Relaxed surfaces of GaSe (P63mc)

Miller indices refer to the conventional cell with roughly a = 3.8 Å, c = 32.0 Å. A slab's termination, or an adsorbate's site, needn't be the most stable one. Unless it was free, the lattice is the bulk crystal's, which may come from another functional.

A (0001) slab (8 Ga and 8 Se atoms), relaxed in r2SCAN+rVV10 with the first 10 atoms held:
16
Lattice="3.7342 0 0 -1.8671 3.2339 0 0 0 42.1813" pbc="T T F"
Se 0 0 11.707
Se 0 2.156 14.817
Ga 0 0 15.971
Ga 0 0 18.401
Se 0 2.156 19.554
Se 0 0 22.627
Ga 1.867 1.078 23.779
Ga 1.867 1.078 26.209
Se 0 0 27.364
Se 1.867 1.078 30.474
Se 0 0 6.94
Ga 0 2.156 8.106
Ga 0 2.156 10.538
Ga 0 0 31.643
Ga 0 0 34.074
Se 1.867 1.078 35.241

A (0001) slab (16 Ga and 16 Se atoms), relaxed in r2SCAN+rVV10 with the first 16 atoms held:
32
Lattice="3.7342 0 0 -1.8671 3.2339 0 0 0 73.4949" pbc="T T F"
Se 0 0 22.627
Ga 1.867 1.078 23.779
Ga 1.867 1.078 26.209
Se 0 0 27.364
Se 1.867 1.078 30.474
Ga 0 0 31.628
Ga 0 0 34.057
Se 1.867 1.078 35.211
Se 0 0 38.284
Ga 0 2.156 39.436
Ga 0 2.156 41.866
Se 0 0 43.02
Se 0 2.156 46.131
Ga 0 0 47.284
Ga 0 0 49.714
Se 0 2.156 50.868
Se 0 0 6.496
Ga 0 2.156 7.663
Ga 0 2.156 10.094
Se 0 0 11.261
Se 0 2.156 14.574
Ga 0 0 15.741
Ga 0 0 18.172
Se 0 2.156 19.338
Se 0 0 54.158
Ga 1.867 1.078 55.324
Ga 1.867 1.078 57.755
Se 0 0 58.921
Se 1.867 1.078 62.235
Ga 0 0 63.402
Ga 0 0 65.833
Se 1.867 1.078 66.999
